Relaxed structures from a DFT study of a free-standing (101) film of 2 cation layers cut from polar orthorhombic (Pmn21) HfO2; indexed on a 3.4 × 5.1 × 3.8 Å cell, bare, faces named by its polarization as cut

They can include metastable forms, forms that only their symmetry keeps from distorting, and reference structures, such as a clean host or a free molecule. Many lattices were held, and may come from another functional. Learned potentials proposed many of the starting structures, and made any amorphous part.

A film (4 Hf and 8 O atoms), relaxed in r2SCAN+rVV10:
12
Lattice="5.0933 0 0 0 5.1313 0 0 0 18.8" pbc="T T F"
O 0.416 2.384 7.007
O 2.813 1.292 7.395
Hf 1.884 3.155 7.976
Hf 4.524 1.262 8.269
O 0.631 4.692 8.568
O 3.539 2.89 9.243
O 1.027 2.383 9.712
O 3.76 0.38 10.09
Hf 4.979 4.004 10.561
Hf 2.537 1.624 10.906
O 1.274 0.077 11.406
O 3.835 2.849 11.793

A film (4 Hf and 8 O atoms), relaxed in r2SCAN+rVV10:
12
Lattice="5.0933 0 0 0 5.1313 0 0 0 18.5" pbc="T T F"
O 0.735 2.055 7.012
O 3.281 4.62 7.012
Hf 4.523 0.745 7.879
Hf 1.976 3.311 7.879
O 3.432 2.21 8.7
O 0.885 4.776 8.7
O 1.206 2.545 9.8
O 3.752 5.111 9.8
Hf 2.661 1.445 10.621
Hf 0.114 4.01 10.621
O 1.356 0.135 11.488
O 3.903 2.7 11.488
